Relaxed structures from a DFT study of an adlayer of NH2 on Al-terminated θ-CuAl2(001)

They can include metastable forms and reference structures, such as a clean host or a free molecule. Learned potentials proposed many of the starting structures, and made any amorphous part.

A slab (Al64Cu24H32N16), relaxed in rev-vdW-DF2 with the first 48 atoms held:
136
Lattice="12.0884 0 0 0 12.0884 0 0 0 25" pbc="T T F"
Al 3.979 0.957 6
Al 10.023 0.957 6
Al 0.957 2.065 6
Al 7.001 2.065 6
Al 5.088 3.979 6
Al 11.132 3.979 6
Al 2.065 5.088 6
Al 8.11 5.088 6
Al 3.979 7.001 6
Al 10.023 7.001 6
Al 0.957 8.11 6
Al 7.001 8.11 6
Al 5.088 10.023 6
Al 11.132 10.023 6
Al 2.065 11.132 6
Al 8.11 11.132 6
Cu 0 0 7.218
Cu 6.044 0 7.218
Cu 3.022 3.022 7.218
Cu 9.066 3.022 7.218
Cu 0 6.044 7.218
Cu 6.044 6.044 7.218
Cu 3.022 9.066 7.218
Cu 9.066 9.066 7.218
Al 2.065 0.957 8.435
Al 8.11 0.957 8.435
Al 5.088 2.065 8.435
Al 11.132 2.065 8.435
Al 0.957 3.979 8.435
Al 7.001 3.979 8.435
Al 3.979 5.088 8.435
Al 10.023 5.088 8.435
Al 2.065 7.001 8.435
Al 8.11 7.001 8.435
Al 5.088 8.11 8.435
Al 11.132 8.11 8.435
Al 0.957 10.023 8.435
Al 7.001 10.023 8.435
Al 3.979 11.132 8.435
Al 10.023 11.132 8.435
Cu 0 0 9.653
Cu 6.044 0 9.653
Cu 3.022 3.022 9.653
Cu 9.066 3.022 9.653
Cu 0 6.044 9.653
Cu 6.044 6.044 9.653
Cu 3.022 9.066 9.653
Cu 9.066 9.066 9.653
Al 0.975 2.082 10.828
Al 7.019 2.082 10.828
Al 5.103 3.998 10.829
Al 11.147 3.998 10.829
Al 2.167 5.19 10.801
Al 8.211 5.19 10.802
Al 0.975 8.126 10.828
Al 7.019 8.126 10.828
Al 5.103 10.042 10.829
Al 11.147 10.042 10.829
Al 2.167 11.234 10.801
Al 8.211 11.235 10.801
Al 4.036 1.015 10.932
Al 10.08 1.015 10.932
Al 4.036 7.059 10.932
Al 10.08 7.059 10.932
Cu 0.058 0.001 12.073
Cu 6.102 0.001 12.073
Cu 3.02 3.082 12.073
Cu 9.064 3.083 12.073
Cu 0.058 6.045 12.074
Cu 6.102 6.045 12.073
Cu 3.02 9.127 12.073
Cu 9.064 9.126 12.073
Al 1.965 1.191 13.25
Al 8.01 1.191 13.249
Al 5.285 2.265 13.163
Al 11.328 2.266 13.163
Al 1.217 4.242 13.238
Al 7.261 4.243 13.239
Al 4.211 4.99 13.25
Al 10.254 4.991 13.25
Al 1.966 7.235 13.249
Al 8.009 7.235 13.25
Al 5.284 8.31 13.163
Al 11.329 8.309 13.163
Al 1.217 10.287 13.239
Al 7.261 10.286 13.238
Al 4.21 11.035 13.25
Al 10.255 11.034 13.25
N 3.272 0.254 14.39
N 9.317 0.253 14.389
N 3.273 6.297 14.389
N 9.317 6.298 14.39
N 0.516 1.525 14.564
N 6.561 1.525 14.565
N 4.542 3.54 14.565
N 10.586 3.542 14.565
N 0.517 7.569 14.564
N 6.56 7.569 14.564
N 4.542 9.586 14.565
N 10.586 9.584 14.565
H 0.208 0.621 14.936
H 6.253 0.622 14.937
H 3.897 0.879 14.914
H 9.942 0.878 14.914
H 3.637 3.232 14.934
H 9.681 3.233 14.935
H 0.209 6.666 14.937
H 6.252 6.665 14.936
H 3.898 6.922 14.914
H 9.941 6.923 14.914
H 3.637 9.277 14.934
H 9.681 9.276 14.934
N 1.327 4.354 15.15
H 2.716 5.741 15.066
H 8.759 5.742 15.067
N 7.372 10.398 15.15
H 2.715 11.786 15.067
H 8.76 11.785 15.067
N 7.371 4.354 15.151
N 1.327 10.398 15.151
H 0.672 2.172 15.348
H 6.718 2.173 15.348
H 0.674 8.217 15.347
H 6.716 8.216 15.348
H 5.187 3.695 15.351
H 11.231 3.697 15.35
H 5.187 9.742 15.35
H 11.231 9.74 15.351
H 1.896 3.76 15.758
H 7.941 3.763 15.759
H 0.731 4.922 15.756
H 6.774 4.921 15.757
H 1.897 9.807 15.759
H 7.941 9.805 15.758
H 0.73 10.966 15.757
H 6.775 10.966 15.756

A slab (Al64Cu24H36N18), relaxed in rev-vdW-DF2 with the first 48 atoms held:
142
Lattice="12.0884 0 0 0 12.0884 0 0 0 25" pbc="T T F"
Al 3.979 0.957 6
Al 10.023 0.957 6
Al 0.957 2.065 6
Al 7.001 2.065 6
Al 5.088 3.979 6
Al 11.132 3.979 6
Al 2.065 5.088 6
Al 8.11 5.088 6
Al 3.979 7.001 6
Al 10.023 7.001 6
Al 0.957 8.11 6
Al 7.001 8.11 6
Al 5.088 10.023 6
Al 11.132 10.023 6
Al 2.065 11.132 6
Al 8.11 11.132 6
Cu 0 0 7.218
Cu 6.044 0 7.218
Cu 3.022 3.022 7.218
Cu 9.066 3.022 7.218
Cu 0 6.044 7.218
Cu 6.044 6.044 7.218
Cu 3.022 9.066 7.218
Cu 9.066 9.066 7.218
Al 2.065 0.957 8.435
Al 8.11 0.957 8.435
Al 5.088 2.065 8.435
Al 11.132 2.065 8.435
Al 0.957 3.979 8.435
Al 7.001 3.979 8.435
Al 3.979 5.088 8.435
Al 10.023 5.088 8.435
Al 2.065 7.001 8.435
Al 8.11 7.001 8.435
Al 5.088 8.11 8.435
Al 11.132 8.11 8.435
Al 0.957 10.023 8.435
Al 7.001 10.023 8.435
Al 3.979 11.132 8.435
Al 10.023 11.132 8.435
Cu 0 0 9.653
Cu 6.044 0 9.653
Cu 3.022 3.022 9.653
Cu 9.066 3.022 9.653
Cu 0 6.044 9.653
Cu 6.044 6.044 9.653
Cu 3.022 9.066 9.653
Cu 9.066 9.066 9.653
Al 2.251 5.229 10.667
Al 8.209 5.157 10.701
Al 4.028 1.037 10.809
Al 0.863 2.061 10.775
Al 10.112 7.04 10.788
Al 0.908 8.238 10.773
Al 6.963 8.174 10.784
Al 5.051 10.033 10.791
Al 2.023 11.18 10.767
Al 10.04 0.975 10.944
Al 6.904 2.1 10.852
Al 11.011 4.077 10.892
Al 8.11 11.15 10.886
Al 4.093 7.159 10.96
Al 10.972 10.126 10.989
Al 5.019 4.056 11.091
Cu 8.97 3.027 12.031
Cu 6.197 6.097 12.019
Cu 2.954 3.003 12.058
Cu 0.435 6.21 12.13
Cu 2.883 9.139 12.075
Cu 5.983 12.048 12.133
Cu 12.055 12.041 12.145
Cu 9.026 8.984 12.168
Al 0.905 3.955 12.665
Al 3.698 11.355 12.86
Al 8.073 0.994 13.125
Al 7.237 4.209 13.131
Al 6.649 9.889 13.181
Al 1.888 1.081 13.267
Al 7.868 7.211 13.289
Al 0.758 9.874 13.332
Al 10.7 7.135 13.353
Al 4.216 7.567 13.614
Al 9.284 10.878 13.721
Al 10.24 3.782 13.842
Al 3.944 4.136 13.918
Al 11.087 0.796 14.235
N 0.03 3.713 14.34
H 5.787 5.851 14.256
N 11.524 8.574 14.351
N 5.414 8.862 14.366
Al 5.319 0.824 14.455
N 4.791 5.84 14.517
Al 1.418 6.22 14.506
N 10.097 5.603 14.558
H 0.293 2.821 14.76
H 2.309 8.533 14.842
H 10.808 9.178 14.774
N 7.732 10.355 14.802
N 7.173 1.288 14.895
H 9.164 5.835 14.923
N 2.721 7.584 14.884
H 4.944 9.609 14.905
N 0.865 1.056 15.021
N 4.596 2.61 14.996
N 7.244 4.109 15.047
H 6.079 8.418 15.027
H 0.072 4.419 15.096
H 0.012 8.26 15.142
N 1.391 10.308 15.126
H 7.171 2.294 15.176
N 10.111 2.29 15.172
N 2.539 4.716 15.189
N 7.775 7.34 15.199
H 2.353 10.656 15.184
H 1.041 0.046 15.266
H 7.819 9.462 15.303
N 10.503 11.338 15.277
H 9.164 1.95 15.371
H 10.736 5.652 15.377
H 7.159 10.954 15.411
H 3.768 2.32 15.535
H 1.934 3.938 15.457
H 8.139 4.063 15.541
H 4.742 5.97 15.545
H 6.622 4.684 15.617
H 11.356 10.854 15.589
H 7.538 0.729 15.674
H 5.276 2.928 15.703
H 8.586 7.689 15.718
H 7.355 6.605 15.773
H 1.132 1.568 15.877
H 3.034 7.474 15.862
N 4.984 11.808 15.939
H 1.194 9.778 15.98
H 10.553 2.485 16.084
H 2.987 5.019 16.066
N 0.369 6.148 16.123
H 4.036 11.48 16.128
H 9.922 11.502 16.108
H 11.823 6.876 16.461
H 5.393 12.06 16.845
H 0.915 5.857 16.939

A slab (Al64Cu24H36N18), relaxed in rev-vdW-DF2 with the first 48 atoms held:
142
Lattice="12.0884 0 0 0 12.0884 0 0 0 25" pbc="T T F"
Al 3.979 0.957 6
Al 10.023 0.957 6
Al 0.957 2.065 6
Al 7.001 2.065 6
Al 5.088 3.979 6
Al 11.132 3.979 6
Al 2.065 5.088 6
Al 8.11 5.088 6
Al 3.979 7.001 6
Al 10.023 7.001 6
Al 0.957 8.11 6
Al 7.001 8.11 6
Al 5.088 10.023 6
Al 11.132 10.023 6
Al 2.065 11.132 6
Al 8.11 11.132 6
Cu 0 0 7.218
Cu 6.044 0 7.218
Cu 3.022 3.022 7.218
Cu 9.066 3.022 7.218
Cu 0 6.044 7.218
Cu 6.044 6.044 7.218
Cu 3.022 9.066 7.218
Cu 9.066 9.066 7.218
Al 2.065 0.957 8.435
Al 8.11 0.957 8.435
Al 5.088 2.065 8.435
Al 11.132 2.065 8.435
Al 0.957 3.979 8.435
Al 7.001 3.979 8.435
Al 3.979 5.088 8.435
Al 10.023 5.088 8.435
Al 2.065 7.001 8.435
Al 8.11 7.001 8.435
Al 5.088 8.11 8.435
Al 11.132 8.11 8.435
Al 0.957 10.023 8.435
Al 7.001 10.023 8.435
Al 3.979 11.132 8.435
Al 10.023 11.132 8.435
Cu 0 0 9.653
Cu 6.044 0 9.653
Cu 3.022 3.022 9.653
Cu 9.066 3.022 9.653
Cu 0 6.044 9.653
Cu 6.044 6.044 9.653
Cu 3.022 9.066 9.653
Cu 9.066 9.066 9.653
Al 0.905 2.03 10.733
Al 2.256 5.216 10.712
Al 6.95 8.164 10.749
Al 6.941 2.101 10.827
Al 10.997 4.084 10.802
Al 8.184 5.096 10.805
Al 10.073 7.004 10.754
Al 0.957 8.201 10.81
Al 8.164 11.158 10.838
Al 2.111 11.305 10.773
Al 10.072 0.988 10.9
Al 5.003 10.104 10.885
Al 4.111 1.075 11.035
Al 4.12 7.172 10.977
Al 10.997 10.116 10.956
Al 5.012 3.99 11.059
Cu 6.199 6.003 12.046
Cu 2.904 9.325 12.045
Cu 9.07 3.016 12.064
Cu 2.911 3.082 12.083
Cu 0.373 6.122 12.06
Cu 6.111 12.03 12.087
Cu 9.027 8.945 12.167
Cu 12.058 12.062 12.188
Al 0.664 3.827 12.658
Al 7.11 3.938 13.145
Al 6.766 9.879 13.127
Al 8.161 1.008 13.163
Al 0.673 9.83 13.164
Al 1.908 1.167 13.253
Al 7.848 7.177 13.3
Al 10.722 7.16 13.309
Al 4.807 6.982 13.689
Al 9.373 10.864 13.699
Al 3.156 11.092 13.744
H 2.726 8.148 13.836
Al 4.272 3.964 13.972
H 4.583 9.267 13.957
Al 5.388 0.878 14.161
Al 9.863 3.834 14.232
N 5.466 8.754 14.178
Al 1.577 6.038 14.253
N 11.627 8.569 14.285
Al 11.174 0.757 14.354
N 11.867 3.722 14.36
N 3.007 7.298 14.384
N 10.204 5.794 14.634
H 0.066 2.865 14.821
H 10.94 9.118 14.815
N 7.813 10.269 14.795
H 2.034 3.662 14.93
N 2.612 4.507 14.941
N 1.737 10.262 14.903
N 7.146 1.184 14.993
N 7.987 4.194 14.971
H 0.045 4.459 15.034
N 5.073 5.546 15.013
H 0.197 8.209 14.987
N 4.542 2.372 15.118
N 0.886 1.206 15.193
H 6.065 5.35 15.165
H 9.415 6.141 15.189
N 7.782 7.19 15.231
H 5.652 8.854 15.185
H 7.945 9.341 15.218
N 4.52 11.528 15.183
N 10.098 2.125 15.342
H 7.918 5.177 15.293
H 11.009 5.809 15.287
H 2.066 9.386 15.329
N 10.569 11.259 15.333
H 3.605 2.079 15.432
H 3.085 7.575 15.376
H 7.149 2.092 15.461
H 5.144 10.773 15.488
H 7.398 10.857 15.528
H 1.31 0.353 15.569
H 9.201 1.691 15.585
H 7.427 0.507 15.714
H 1.272 10.747 15.685
H 11.329 10.671 15.693
H 7.698 3.639 15.784
H 6.908 7.183 15.76
H 8.482 7.661 15.81
H 2.818 4.679 15.939
H 4.653 5.666 15.948
H 0.994 1.876 15.971
H 5.069 2.567 15.982
N 0.702 6.21 15.962
H 4.027 11.841 16.03
H 9.958 11.447 16.138
H 10.553 2.332 16.246
H 0.121 6.959 16.34
H 1.215 5.827 16.761

A slab (Al64Cu24H36N18), relaxed in rev-vdW-DF2 with the first 48 atoms held:
142
Lattice="12.0884 0 0 0 12.0884 0 0 0 25" pbc="T T F"
Al 3.979 0.957 6
Al 10.023 0.957 6
Al 0.957 2.065 6
Al 7.001 2.065 6
Al 5.088 3.979 6
Al 11.132 3.979 6
Al 2.065 5.088 6
Al 8.11 5.088 6
Al 3.979 7.001 6
Al 10.023 7.001 6
Al 0.957 8.11 6
Al 7.001 8.11 6
Al 5.088 10.023 6
Al 11.132 10.023 6
Al 2.065 11.132 6
Al 8.11 11.132 6
Cu 0 0 7.218
Cu 6.044 0 7.218
Cu 3.022 3.022 7.218
Cu 9.066 3.022 7.218
Cu 0 6.044 7.218
Cu 6.044 6.044 7.218
Cu 3.022 9.066 7.218
Cu 9.066 9.066 7.218
Al 2.065 0.957 8.435
Al 8.11 0.957 8.435
Al 5.088 2.065 8.435
Al 11.132 2.065 8.435
Al 0.957 3.979 8.435
Al 7.001 3.979 8.435
Al 3.979 5.088 8.435
Al 10.023 5.088 8.435
Al 2.065 7.001 8.435
Al 8.11 7.001 8.435
Al 5.088 8.11 8.435
Al 11.132 8.11 8.435
Al 0.957 10.023 8.435
Al 7.001 10.023 8.435
Al 3.979 11.132 8.435
Al 10.023 11.132 8.435
Cu 0 0 9.653
Cu 6.044 0 9.653
Cu 3.022 3.022 9.653
Cu 9.066 3.022 9.653
Cu 0 6.044 9.653
Cu 6.044 6.044 9.653
Cu 3.022 9.066 9.653
Cu 9.066 9.066 9.653
Al 0.855 2.083 10.673
Al 2.252 5.212 10.681
Al 8.211 5.151 10.718
Al 6.943 2.071 10.846
Al 10.106 7.037 10.821
Al 0.932 8.172 10.817
Al 6.951 8.177 10.771
Al 2.083 11.217 10.786
Al 8.142 11.154 10.847
Al 4.099 1.038 10.87
Al 10.06 0.983 10.923
Al 11.006 4.08 10.917
Al 4.093 7.149 10.913
Al 4.992 10.07 10.873
Al 5.098 4.048 11.022
Al 10.983 10.153 10.972
Cu 8.976 2.995 12.043
Cu 3.066 3.111 12.016
Cu 6.19 6.084 12.035
Cu 0.388 6.051 12.108
Cu 8.997 9.025 12.144
Cu 2.906 9.197 12.076
Cu 6.041 12.002 12.07
Cu 12.053 0.012 12.249
Al 0.915 3.781 12.676
Al 2.225 0.987 12.822
Al 8.074 0.959 13.147
Al 7.243 4.181 13.146
Al 7.945 7.165 13.249
Al 0.56 9.755 13.174
Al 6.596 9.842 13.171
Al 10.712 6.912 13.4
Al 4.432 7.236 13.524
Al 9.234 10.85 13.747
Al 3.121 10.919 13.808
Al 10.271 3.57 13.901
Al 3.974 4.044 13.991
Al 5.271 0.839 14.133
H 2.406 8.268 14.106
N 11.489 8.458 14.322
N 5.453 8.646 14.327
N 0.068 3.491 14.352
Al 11.261 0.631 14.532
Al 1.402 6.057 14.45
N 10.134 5.403 14.629
H 5.893 5.651 14.566
N 2.75 7.403 14.562
N 4.877 5.658 14.68
H 10.717 9.027 14.693
N 7.648 10.308 14.815
N 7.043 1.229 14.894
H 0.366 2.633 14.873
H 4.822 9.234 14.882
N 1.564 10.321 14.889
N 4.486 2.43 15.016
H 9.188 5.62 14.964
H 6.152 8.246 14.987
N 7.294 4.064 15.059
H 0.105 4.238 15.063
H 12.079 8.229 15.133
H 7.06 2.239 15.156
N 2.529 4.605 15.208
N 7.85 7.307 15.173
N 10.082 2.122 15.255
H 7.753 9.427 15.338
N 4.438 11.508 15.251
H 9.129 1.784 15.416
H 3.561 2.125 15.351
H 1.136 11.091 15.43
N 10.389 11.178 15.373
H 1.576 0.893 15.496
H 1.945 3.808 15.471
H 10.759 5.478 15.455
H 2.957 7.622 15.55
H 7.243 10.986 15.467
H 8.166 3.866 15.555
H 8.689 7.652 15.65
H 1.734 9.555 15.553
H 7.351 0.696 15.715
N 0.592 1.023 15.745
H 6.624 4.418 15.742
H 4.689 5.844 15.682
H 7.527 6.498 15.713
H 5.132 10.876 15.673
H 11.1 10.547 15.759
H 5.043 2.628 15.86
H 3.887 11.867 16.043
H 2.926 4.944 16.097
N 0.438 6.14 16.102
H 10.47 2.381 16.175
H 9.763 11.401 16.157
H 11.857 6.84 16.423
H 0.495 1.058 16.764
H 0.959 5.837 16.929

A slab (Al64Cu24H36N18), relaxed in rev-vdW-DF2 with the first 48 atoms held:
142
Lattice="12.0884 0 0 0 12.0884 0 0 0 25" pbc="T T F"
Al 3.979 0.957 6
Al 10.023 0.957 6
Al 0.957 2.065 6
Al 7.001 2.065 6
Al 5.088 3.979 6
Al 11.132 3.979 6
Al 2.065 5.088 6
Al 8.11 5.088 6
Al 3.979 7.001 6
Al 10.023 7.001 6
Al 0.957 8.11 6
Al 7.001 8.11 6
Al 5.088 10.023 6
Al 11.132 10.023 6
Al 2.065 11.132 6
Al 8.11 11.132 6
Cu 0 0 7.218
Cu 6.044 0 7.218
Cu 3.022 3.022 7.218
Cu 9.066 3.022 7.218
Cu 0 6.044 7.218
Cu 6.044 6.044 7.218
Cu 3.022 9.066 7.218
Cu 9.066 9.066 7.218
Al 2.065 0.957 8.435
Al 8.11 0.957 8.435
Al 5.088 2.065 8.435
Al 11.132 2.065 8.435
Al 0.957 3.979 8.435
Al 7.001 3.979 8.435
Al 3.979 5.088 8.435
Al 10.023 5.088 8.435
Al 2.065 7.001 8.435
Al 8.11 7.001 8.435
Al 5.088 8.11 8.435
Al 11.132 8.11 8.435
Al 0.957 10.023 8.435
Al 7.001 10.023 8.435
Al 3.979 11.132 8.435
Al 10.023 11.132 8.435
Cu 0 0 9.653
Cu 6.044 0 9.653
Cu 3.022 3.022 9.653
Cu 9.066 3.022 9.653
Cu 0 6.044 9.653
Cu 6.044 6.044 9.653
Cu 3.022 9.066 9.653
Cu 9.066 9.066 9.653
Al 0.867 2.166 10.694
Al 10.037 6.966 10.739
Al 6.931 8.175 10.712
Al 3.97 0.954 10.76
Al 6.857 2.191 10.778
Al 2.093 5.136 10.796
Al 0.916 8.183 10.82
Al 10.054 1.059 10.922
Al 8.072 5.133 10.889
Al 3.989 7.065 10.922
Al 11.082 10.083 10.871
Al 8.076 11.068 10.902
Al 2.079 11.151 10.868
Al 4.913 4.164 11.017
Al 4.978 10.082 11.013
Al 11.019 4.095 11.081
Cu 0.075 6.154 12.016
Cu 9.062 8.931 12.025
Cu 0.092 0.103 12.057
Cu 2.892 3.075 12.144
Cu 8.925 3.095 12.138
Cu 6.053 6.174 12.136
Cu 2.902 9.069 12.142
Cu 6.093 12.059 12.105
Al 9.917 11.303 13.123
Al 7.858 1.203 13.208
Al 4.569 1.605 13.234
Al 0.696 10.078 13.192
Al 6.748 4.095 13.262
Al 0.915 4.319 13.339
Al 10.656 7.551 13.312
Al 1.912 7.07 13.375
Al 7.446 7.845 13.441
Al 1.407 1.704 13.455
Al 10.877 2.109 13.547
Al 4.804 8.139 13.64
Al 3.842 5.281 13.823
Al 6.84 10.471 13.96
Al 3.379 10.644 13.952
Al 9.422 4.483 14.059
N 5.672 2.791 14.227
N 11.559 8.944 14.307
N 10.648 0.416 14.548
N 8.762 10.515 14.524
N 4.077 0.259 14.576
N 10.279 6.139 14.617
H 8.946 9.527 14.724
H 6.315 2.244 14.827
H 10.925 9.572 14.815
N 1.631 10.695 14.787
H 11.54 0.061 14.904
H 5.011 3.328 14.876
N 7.7 4.688 14.891
H 11.203 5.773 14.945
N 4.854 6.627 14.904
H 4.984 0.088 15.034
H 0.145 8.592 15.011
N 7.935 1.224 15.096
N 10.366 3.221 15.15
H 5.801 6.291 15.102
N 4.12 9.304 15.097
N 0.715 4.59 15.233
H 7.608 5.683 15.207
H 1.458 11.641 15.184
H 9.976 0.53 15.32
H 3.428 0.572 15.312
N 1.636 7.483 15.276
N 7.713 7.541 15.338
N 1.477 1.43 15.366
N 3.715 4.236 15.417
H 8.841 11.041 15.403
H 2.947 3.574 15.502
H 9.77 6.412 15.468
H 1.598 10 15.543
H 7.345 0.564 15.623
H 11.151 3.716 15.601
H 1.44 5.211 15.595
H 3.34 8.861 15.597
H 8.137 2.041 15.67
H 0.903 3.691 15.691
H 7.53 4.094 15.709
H 0.836 6.983 15.682
H 4.887 9.5 15.75
H 4.429 6.806 15.824
H 2.421 7.149 15.845
H 8.599 7.801 15.779
N 6.424 10.834 15.83
H 0.592 1.567 15.861
H 2.195 1.872 15.947
H 9.847 2.704 15.863
H 6.994 8.018 15.891
H 3.86 4.685 16.323
H 5.578 11.02 16.368
H 7.164 10.65 16.51

A slab (Al64Cu24H36N18), relaxed in rev-vdW-DF2 with the first 48 atoms held:
142
Lattice="12.0884 0 0 0 12.0884 0 0 0 25" pbc="T T F"
Al 3.979 0.957 6
Al 10.023 0.957 6
Al 0.957 2.065 6
Al 7.001 2.065 6
Al 5.088 3.979 6
Al 11.132 3.979 6
Al 2.065 5.088 6
Al 8.11 5.088 6
Al 3.979 7.001 6
Al 10.023 7.001 6
Al 0.957 8.11 6
Al 7.001 8.11 6
Al 5.088 10.023 6
Al 11.132 10.023 6
Al 2.065 11.132 6
Al 8.11 11.132 6
Cu 0 0 7.218
Cu 6.044 0 7.218
Cu 3.022 3.022 7.218
Cu 9.066 3.022 7.218
Cu 0 6.044 7.218
Cu 6.044 6.044 7.218
Cu 3.022 9.066 7.218
Cu 9.066 9.066 7.218
Al 2.065 0.957 8.435
Al 8.11 0.957 8.435
Al 5.088 2.065 8.435
Al 11.132 2.065 8.435
Al 0.957 3.979 8.435
Al 7.001 3.979 8.435
Al 3.979 5.088 8.435
Al 10.023 5.088 8.435
Al 2.065 7.001 8.435
Al 8.11 7.001 8.435
Al 5.088 8.11 8.435
Al 11.132 8.11 8.435
Al 0.957 10.023 8.435
Al 7.001 10.023 8.435
Al 3.979 11.132 8.435
Al 10.023 11.132 8.435
Cu 0 0 9.653
Cu 6.044 0 9.653
Cu 3.022 3.022 9.653
Cu 9.066 3.022 9.653
Cu 0 6.044 9.653
Cu 6.044 6.044 9.653
Cu 3.022 9.066 9.653
Cu 9.066 9.066 9.653
Al 6.918 2.103 10.747
Al 8.136 5.141 10.705
Al 2.093 5.173 10.689
Al 0.888 2.101 10.757
Al 4.054 6.981 10.832
Al 10.078 6.969 10.806
Al 5.123 10.007 10.844
Al 3.952 0.999 10.921
Al 9.984 0.987 10.891
Al 5.046 4.09 10.861
Al 11.111 4.079 10.898
Al 7.029 8.117 10.909
Al 0.984 8.171 10.889
Al 11.131 10.021 10.874
Al 1.981 11.083 10.988
Al 8.033 11.059 10.97
Cu 9.025 3.135 12.012
Cu 2.93 3.187 12.004
Cu 9.151 8.942 12.044
Cu 3.146 8.989 12.037
Cu 6.174 6.039 12.14
Cu 0.107 6.124 12.09
Cu 5.986 12.056 12.175
Cu 12.007 12.073 12.196
Al 11.259 2.486 13.135
Al 5.065 2.685 13.139
Al 1.9 1.416 13.19
Al 7.764 1.503 13.223
Al 3.693 11.261 13.213
Al 9.736 11.424 13.202
Al 2.076 7.213 13.334
Al 5.034 8.009 13.271
Al 11.008 7.958 13.293
Al 1.558 4.668 13.404
Al 8.15 7.128 13.38
Al 7.702 4.573 13.463
Al 10.333 5.234 13.497
Al 4.132 5.353 13.471
Al 0.561 10.876 14.243
Al 6.684 10.902 14.221
H 8.684 9.425 14.26
N 3.247 0.699 14.441
N 9.137 0.822 14.445
N 0.568 2 14.399
N 6.36 2.034 14.411
H 2.541 9.369 14.357
N 5.804 9.248 14.52
N 11.76 9.213 14.537
N 8.595 10.418 14.521
N 10.529 3.621 14.628
N 2.459 10.369 14.566
H 3.975 1.366 14.707
H 9.739 1.613 14.698
N 4.372 3.828 14.658
N 10.75 6.63 14.794
N 4.684 6.722 14.753
H 6.186 1.196 15.026
H 0.879 2.806 14.99
H 3.492 3.464 15.033
H 9.558 3.553 14.96
H 6.509 8.629 15.011
H 0.341 1.232 15.066
H 6.514 2.802 15.07
H 0.345 8.595 15.063
H 5.55 6.472 15.243
N 1.776 7.516 15.233
H 5.072 9.425 15.22
H 11.011 9.434 15.206
H 2.773 0.447 15.317
H 8.735 0.487 15.328
N 1.375 4.487 15.315
H 11.651 6.611 15.289
N 7.88 7.507 15.262
H 5.016 4.006 15.441
N 7.583 4.413 15.383
H 3.969 6.97 15.447
H 11.129 3.671 15.46
H 9.999 6.834 15.465
H 8.853 10.507 15.518
H 2.698 10.497 15.564
H 1.757 6.624 15.732
H 0.566 4.89 15.792
H 2.259 8.192 15.829
H 8.399 8.175 15.835
H 7.807 3.571 15.922
H 2.192 4.671 15.901
H 8.085 5.17 15.854
H 7.448 6.835 15.898
N 0.22 11.712 15.912
N 6.32 11.748 15.891
H 11.348 11.979 16.146
H 5.352 11.732 16.224
H 6.903 11.53 16.704
H 0.608 11.273 16.752
